Computed properties of RbBaAs (P-62m)

RbBaAs was derived from KBaSb (P-62m; itself a constructed crystal) by replacing Sb by As, then replacing K by Rb.

PBEsol: plane-wave DFT (GPAW), gave the structure
HSE06: hybrid DFT (VASP), relaxed for itself
SevenNet-0: machine-learned potential, relaxed for itself
r2SCAN: meta-GGA DFT (VASP), relaxed for itself

Computing times, on virtual CPUs of a shared Intel Xeon server
Method | k-points | One run
PBEsol (GPAW) | 4×4×5 | 1.8 min on 2 CPUs
r2SCAN (VASP) | 4×4×5 | not given
MS-B86bl (VASP) | 4×4×5 | not given
HSE06 (VASP) | 2×2×3 | not given
SevenNet-0 | n/a | under 1 s on 1 CPU
One run is the wall time to compute the 9-atom cell from scratch, at fixed geometry with those k-points, plus any analysis of its bands, orbitals and charges, which differs between methods. Semilocal runs correct the energies, forces and stresses of HSE06 (VASP) for a coarse k-mesh, and a single run's time leaves them out.

A machine-learned potential finds that this structure, once disturbed, distorts and gains at least 58 meV per atom. The HSE06 k-mesh is coarse, which can put its gap about 0.1 eV off.

Property | Method and value
Band gap (eV) | PBEsol gives 0.24, HSE06 gives 0.90, r2SCAN gives 0.69
Formation energy (eV/atom) | PBEsol gives −0.629, HSE06 gives −0.735, SevenNet-0 gives −0.657, r2SCAN gives −0.833
Volume per atom (Å³) | PBEsol gives 36.07, HSE06 gives 37.46, SevenNet-0 gives 38.90, r2SCAN gives 37.40
Bulk modulus (GPa) | PBEsol gives 25, r2SCAN gives 25
Harmonic-mean electron mass (m_e) | HSE06 gives 0.188, r2SCAN gives 0.223
Harmonic-mean hole mass (m_e) | HSE06 gives 0.38, r2SCAN gives 0.41
Shear modulus (GPa) | PBEsol gives 8, r2SCAN gives 7

The PBEsol gap is so narrow that the bands may be crossed or inverted. Hartree-Fock in the program VASP has no result, as it failed a test of convergence.

At 0 K, PBEsol finds it unstable, with imaginary vibration at the zone centre (down to 34i cm⁻¹).

The crystal is hexagonal (P-62m). Its primitive cell in extended XYZ format, in Å:
9
Lattice="8.681 0 0 -4.3405 7.518 0 0 0 4.9747" pbc="T T T"
Rb 2.176 0 0
Rb 3.252 5.633 0
Rb -1.088 1.885 0
As 0 0 2.487
As 0 5.012 0
As 4.341 2.506 0
Ba 5.17 0 2.487
Ba 1.755 3.04 2.487
Ba -2.585 4.478 2.487